Relaxed point defects in Si3N4 (P63/m)

Each is one defect in a periodic cell, named by the atoms that it adds and removes. Nearby atoms may have rearranged, and its site needn't be the most stable one. Unless it was free, the lattice is the bulk crystal's, which may come from another functional.

Tl in place of one Si atom (N48Si35Tl, charge -1), loosely relaxed in r2SCAN:
84
Lattice="3.8028 -6.5866 5.8114 -7.6056 0 5.8114 -3.8028 -6.5866 -5.8114" pbc="T T T"
N -2.795 -8.747 -2.175
N -2.388 -4.57 -2.187
N -6.297 -6.453 -2.124
Si -4.016 -3.957 -2.098
N -1.188 -11.101 -1.047
Si -3.584 -9.283 -0.724
N -5.17 -8.57 -0.716
N -8.983 -6.816 -0.746
N -1.483 -6.742 -0.742
Si -6.194 -5.457 -0.711
Si -1.579 -5.025 -0.729
N -1.378 -1.954 -0.743
N -4.769 -4.48 -0.639
Tl -0.319 -10.502 0.728
N -7.596 -8.779 0.711
N -2.765 -8.77 0.728
N 0.039 -8.448 0.744
Si -6.006 -8.114 0.735
Si -8.973 -7.727 0.728
Si -1.415 -7.642 0.733
N -2.379 -4.56 0.741
N -3.798 -2.2 0.726
Si -2.209 -1.512 0.719
N -6.192 -6.396 0.751
Si -3.981 -3.919 0.762
Si -2.515 -12.078 2.239
Si -5.428 -11.665 2.168
N -3.852 -10.991 2.153
Si -3.59 -9.282 2.18
N -5.177 -8.568 2.186
N -8.974 -6.812 2.205
N -1.503 -6.745 2.207
Si -6.188 -5.447 2.195
Si 1.4 -5.41 2.165
Si -9.118 -5.081 2.196
Si -1.576 -5.031 2.197
N -7.533 -4.39 2.237
N -4.783 -4.442 2.19
N 0.018 -4.371 2.189
Si -7.38 -2.677 2.183
Si 0.219 -2.654 2.179
N -1.371 -1.961 2.177
N -1.177 -11.125 2.5
N -6.222 -11.21 3.629
Si -7.819 -10.515 3.558
N -2.794 -8.755 3.627
N -0.028 -8.822 3.637
Si -6.01 -8.12 3.649
Si 1.562 -8.144 3.598
Si -1.389 -7.746 3.62
N -6.179 -6.392 3.646
N 1.284 -6.442 3.559
N -2.416 -4.584 3.644
Si -4.001 -3.912 3.621
N -6.577 -2.163 3.632
N -3.8 -2.216 3.6
Si -2.214 -1.553 3.644
Si -5.165 -1.164 3.622
N -7.604 -8.796 3.655
Si -8.986 -7.746 3.654
N -3.733 -10.98 5.027
Si 1.29 -5.49 5.016
N -4.82 -4.373 5.047
Si -5.32 -11.675 5.062
Si -3.579 -9.269 5.079
N -5.153 -8.553 5.09
N -1.419 -6.802 5.082
Si -6.203 -5.401 5.07
Si -1.617 -5.078 5.089
N -7.588 -4.369 5.097
N -0.045 -4.403 5.094
Si -7.392 -2.649 5.081
N -5.968 -11.265 6.535
N -2.77 -8.779 6.536
Si -5.966 -8.019 6.533
Si -1.377 -7.753 6.531
N 1.381 -6.378 6.532
N -6.075 -6.299 6.515
N -2.46 -4.643 6.526
Si -4.016 -3.902 6.495
N -6.588 -2.145 6.536
N -4.815 -4.386 7.921
N -5.151 -8.547 7.98
N -1.41 -6.801 7.979

Tl in place of one Si atom (N48Si35Tl, charge +1, atomic moments summing to 1.4 μB), loosely relaxed in r2SCAN:
84
Lattice="3.8028 -6.5866 5.8114 -7.6056 0 5.8114 -3.8028 -6.5866 -5.8114" pbc="T T T"
N -2.803 -8.74 -2.177
N -2.383 -4.572 -2.201
N -6.29 -6.417 -2.142
N -1.172 -11.042 -0.889
Si -3.618 -9.26 -0.735
N -5.194 -8.552 -0.728
N -8.983 -6.777 -0.738
N -1.461 -6.753 -0.729
Si -6.159 -5.436 -0.723
Si -1.588 -5.018 -0.732
N -4.759 -4.426 -0.711
N -1.378 -1.937 -0.743
Tl -0.181 -12.124 0.713
N -7.605 -8.768 0.742
N -2.828 -8.743 0.722
N 0.03 -8.517 0.729
Si -6.013 -8.096 0.729
Si -8.959 -7.712 0.728
Si -1.515 -7.666 0.724
N -6.175 -6.376 0.733
N -2.394 -4.561 0.728
Si -3.991 -3.905 0.724
N -3.812 -2.181 0.693
Si -2.229 -1.537 0.716
Si -5.458 -11.647 2.174
N -3.885 -10.959 2.167
Si -3.616 -9.258 2.181
N -5.199 -8.553 2.187
N -8.978 -6.785 2.205
N -1.459 -6.755 2.174
Si -6.161 -5.435 2.18
Si 1.392 -5.4 2.175
Si -9.062 -5.044 2.216
Si -1.585 -5.023 2.181
N -7.502 -4.366 2.226
N -4.782 -4.41 2.169
N 0.01 -4.365 2.171
Si -7.344 -2.658 2.188
Si 0.21 -2.648 2.176
N -1.378 -1.943 2.171
Si -2.54 -11.995 2.265
N -1.155 -11.054 2.336
N -0.009 -8.792 3.535
Si -0.211 -10.527 3.602
N -2.784 -8.737 3.611
Si -6.008 -8.098 3.645
Si 1.581 -8.108 3.601
Si -1.385 -7.731 3.608
N -6.179 -6.375 3.637
N 1.293 -6.411 3.575
N -2.438 -4.602 3.624
Si -4.013 -3.901 3.621
N -3.808 -2.2 3.608
N -6.574 -2.138 3.641
Si -2.229 -1.525 3.636
Si -5.164 -1.139 3.625
N -6.23 -11.191 3.652
Si -7.837 -10.509 3.657
N -7.61 -8.771 3.737
Si -9.002 -7.735 3.651
Si -5.266 -11.628 5.042
N -3.701 -10.952 5.038
Si 1.258 -5.411 4.993
Si -3.545 -9.247 5.071
N -5.136 -8.552 5.077
N -1.401 -6.788 5.069
Si -6.215 -5.399 5.063
Si -1.648 -5.068 5.082
N -7.595 -4.365 5.096
N -4.831 -4.376 5.067
N -0.083 -4.375 5.081
Si -7.389 -2.645 5.079
N -5.924 -11.161 6.538
N -2.77 -8.744 6.534
Si -5.876 -8.057 6.532
Si -1.384 -7.723 6.527
N 1.406 -6.363 6.532
N -6.132 -6.35 6.522
N -2.478 -4.634 6.528
Si -4.031 -3.893 6.525
N -6.604 -2.099 6.536
N -5.131 -8.541 7.991
N -1.401 -6.778 7.979
N -4.82 -4.378 7.97

Tl in place of one Si atom (N48Si35Tl, charge +3, atomic moments summing to 1.4 μB), loosely relaxed in r2SCAN:
84
Lattice="3.8028 -6.5866 5.8114 -7.6056 0 5.8114 -3.8028 -6.5866 -5.8114" pbc="T T T"
N -2.811 -8.731 -2.172
Si -1.413 -7.721 -2.156
N -2.376 -4.499 -2.179
N -6.327 -6.404 -2.14
N -1.051 -11.188 -0.815
Si -3.652 -9.259 -0.75
N -5.209 -8.533 -0.722
N -9.066 -6.685 -0.691
N -1.501 -6.705 -0.737
Si -6.183 -5.436 -0.722
Si -1.586 -4.945 -0.72
N -4.781 -4.433 -0.732
N -1.394 -1.927 -0.728
Tl -0.117 -12.548 0.7
N -2.854 -8.726 0.72
Si -6.031 -8.092 0.735
Si -8.949 -7.681 0.742
Si -1.938 -7.356 0.727
N -6.218 -6.369 0.737
N -2.431 -4.578 0.738
Si -4.036 -3.905 0.722
N -3.842 -2.194 0.703
Si -2.278 -1.556 0.726
N -7.634 -8.76 0.755
Si -2.516 -12.016 2.239
Si -5.438 -11.622 2.153
N -3.849 -10.951 2.167
Si -3.635 -9.26 2.2
N -5.204 -8.535 2.189
N -9.052 -6.705 2.19
N -1.489 -6.713 2.186
Si -6.185 -5.428 2.184
Si 1.351 -5.43 2.175
Si -1.6 -4.957 2.209
N -4.804 -4.412 2.181
N -7.521 -4.334 2.208
N 0 -4.343 2.162
Si -7.302 -2.626 2.205
Si 0.187 -2.633 2.192
N -1.406 -1.935 2.183
N -1.023 -11.21 2.254
Si -9.073 -4.967 2.278
N -0.013 -8.796 3.493
N -6.216 -11.119 3.621
Si -0.228 -10.527 3.578
N -2.745 -8.763 3.59
Si -6.037 -8.086 3.634
Si 1.564 -8.097 3.612
Si -1.365 -7.73 3.605
N -6.252 -6.369 3.633
N 1.254 -6.407 3.59
N -2.448 -4.552 3.642
Si -4.048 -3.889 3.645
Si -5.183 -1.092 3.639
Si -7.859 -10.519 3.667
N -7.642 -8.764 3.746
N -3.846 -2.174 3.654
N -6.565 -2.12 3.67
Si -2.26 -1.514 3.65
Si -5.279 -11.541 4.979
N -5.071 -8.477 5.032
Si 1.271 -5.426 5.019
N -3.721 -10.924 5.068
Si -3.501 -9.222 5.059
N -1.413 -6.777 5.061
Si -6.245 -5.427 5.079
Si -1.643 -5.053 5.082
N -4.851 -4.406 5.095
N -0.06 -4.365 5.081
N -7.592 -4.34 5.115
Si -7.401 -2.626 5.084
N -6.029 -10.889 6.538
N -6.723 -9.748 6.549
N -2.763 -8.73 6.536
Si -5.744 -8.066 6.534
Si -1.385 -7.7 6.529
N -6.276 -6.44 6.527
N 1.339 -6.391 6.534
N -2.466 -4.597 6.527
Si -4.046 -3.905 6.543
N -6.649 -2.009 6.551
N -5.063 -8.466 8.034
N -1.42 -6.754 7.986
N -4.847 -4.41 7.98

Tl in place of one Si atom (N48Si35Tl, atomic moments summing to 0.7 μB), loosely relaxed in r2SCAN:
84
Lattice="3.8028 -6.5866 5.8114 -7.6056 0 5.8114 -3.8028 -6.5866 -5.8114" pbc="T T T"
N -2.795 -8.746 -2.173
N -2.381 -4.577 -2.184
N -6.293 -6.453 -2.121
Si -4.008 -3.97 -2.099
N -1.194 -11.102 -1.052
Si -3.591 -9.286 -0.728
N -5.171 -8.571 -0.713
N -8.98 -6.813 -0.742
N -1.459 -6.747 -0.736
Si -6.187 -5.459 -0.709
Si -1.568 -5.019 -0.725
N -1.378 -1.956 -0.744
N -4.764 -4.473 -0.643
Tl -0.317 -10.606 0.728
N -7.593 -8.777 0.734
N -2.764 -8.78 0.729
N 0.04 -8.487 0.73
Si -6.003 -8.11 0.736
Si -8.971 -7.726 0.729
Si -1.458 -7.636 0.73
N -2.376 -4.569 0.741
N -3.793 -2.201 0.703
Si -2.204 -1.509 0.72
N -6.184 -6.394 0.752
Si -3.976 -3.92 0.761
Si -2.524 -12.084 2.244
Si -5.429 -11.668 2.168
N -3.853 -10.991 2.154
Si -3.594 -9.288 2.185
N -5.178 -8.568 2.191
N -8.968 -6.812 2.208
N -1.469 -6.753 2.198
Si -6.177 -5.444 2.194
Si 1.402 -5.403 2.168
Si -9.1 -5.079 2.201
Si -1.567 -5.026 2.196
N -7.521 -4.389 2.243
N -4.775 -4.439 2.188
N 0.023 -4.367 2.188
Si -7.365 -2.68 2.185
Si 0.218 -2.649 2.177
N -1.372 -1.962 2.177
N -1.184 -11.122 2.505
N -6.217 -11.207 3.633
Si -7.811 -10.527 3.561
N -2.794 -8.75 3.626
N -0.021 -8.822 3.569
Si 1.58 -8.134 3.601
Si -1.394 -7.744 3.622
N -6.172 -6.388 3.649
N 1.286 -6.44 3.557
N -2.415 -4.597 3.639
Si -3.996 -3.912 3.621
N -6.576 -2.156 3.633
N -3.797 -2.217 3.602
Si -2.212 -1.552 3.645
Si -5.161 -1.161 3.625
N -7.6 -8.791 3.724
Si -5.994 -8.107 3.65
Si -8.997 -7.742 3.652
N -3.724 -10.979 5.026
Si 1.28 -5.493 5.017
Si -5.305 -11.674 5.06
Si -3.566 -9.272 5.083
N -5.147 -8.554 5.09
N -1.408 -6.806 5.078
Si -6.196 -5.393 5.069
Si -1.618 -5.081 5.089
N -7.58 -4.367 5.1
N -4.814 -4.37 5.05
N -0.048 -4.403 5.094
Si -7.386 -2.646 5.082
N -5.939 -11.239 6.538
N -2.767 -8.774 6.537
Si -5.912 -8.003 6.533
Si -1.373 -7.75 6.532
N 1.383 -6.376 6.533
N -6.081 -6.302 6.517
N -2.459 -4.647 6.526
Si -4.01 -3.9 6.497
N -6.586 -2.141 6.538
N -4.813 -4.38 7.925
N -5.148 -8.55 7.98
N -1.403 -6.802 7.979

Tl in place of one Si atom (N48Si35Tl, charge +2, atomic moments summing to 2.1 μB), loosely relaxed in r2SCAN:
84
Lattice="3.8028 -6.5866 5.8114 -7.6056 0 5.8114 -3.8028 -6.5866 -5.8114" pbc="T T T"
N -2.8 -8.741 -2.175
N -6.251 -6.398 -2.158
N -2.386 -4.577 -2.193
N -1.157 -11.065 -0.868
Si -3.615 -9.255 -0.734
N -5.187 -8.541 -0.727
N -8.958 -6.773 -0.746
N -1.466 -6.749 -0.726
Si -6.163 -5.418 -0.706
Si -1.585 -5.017 -0.721
N -4.761 -4.422 -0.7
N -1.38 -1.934 -0.749
Tl -0.143 -12.262 0.66
N -7.601 -8.768 0.746
N -2.82 -8.751 0.727
N 0.029 -8.514 0.701
Si -6.014 -8.089 0.729
Si -8.947 -7.708 0.729
Si -1.516 -7.659 0.722
N -6.18 -6.37 0.733
N -2.394 -4.553 0.735
Si -3.992 -3.906 0.738
N -3.815 -2.182 0.687
Si -2.232 -1.553 0.71
Si -2.589 -12.005 2.237
Si -5.467 -11.643 2.171
N -3.892 -10.944 2.158
Si -3.628 -9.238 2.181
N -5.206 -8.543 2.189
N -8.973 -6.787 2.21
N -1.46 -6.753 2.175
Si -6.171 -5.429 2.184
Si 1.393 -5.397 2.172
Si -9.076 -5.049 2.213
Si -1.582 -5.018 2.185
N -7.518 -4.363 2.218
N -4.79 -4.402 2.177
N 0.014 -4.361 2.17
Si -7.35 -2.656 2.183
Si 0.219 -2.647 2.175
N -1.371 -1.937 2.166
N -1.131 -11.132 2.367
N -0.018 -8.798 3.516
Si -0.19 -10.519 3.641
N -2.779 -8.749 3.609
Si -6.013 -8.091 3.649
Si 1.582 -8.109 3.592
Si -1.391 -7.726 3.606
N -6.186 -6.37 3.639
N 1.287 -6.412 3.572
N -2.435 -4.592 3.626
Si -4.014 -3.897 3.627
N -3.801 -2.19 3.605
N -6.577 -2.128 3.634
Si -2.217 -1.538 3.632
Si -5.164 -1.139 3.621
N -6.228 -11.192 3.653
Si -7.834 -10.507 3.668
Si -9.002 -7.732 3.655
N -7.612 -8.772 3.753
N -3.71 -10.947 5.044
Si 1.253 -5.412 4.985
Si -5.273 -11.623 5.05
Si -3.548 -9.241 5.075
N -5.136 -8.548 5.074
N -1.397 -6.787 5.066
Si -6.214 -5.392 5.063
Si -1.651 -5.068 5.081
N -7.596 -4.359 5.095
N -4.833 -4.364 5.073
N -0.082 -4.373 5.087
Si -7.387 -2.642 5.073
N -5.975 -11.188 6.541
N -2.772 -8.737 6.535
Si -5.875 -8.048 6.526
Si -1.387 -7.722 6.524
N 1.416 -6.367 6.527
N -6.13 -6.344 6.52
N -2.48 -4.635 6.527
Si -4.032 -3.892 6.532
N -6.608 -2.078 6.53
N -5.14 -8.545 7.984
N -1.375 -6.771 7.976
N -4.819 -4.375 7.982
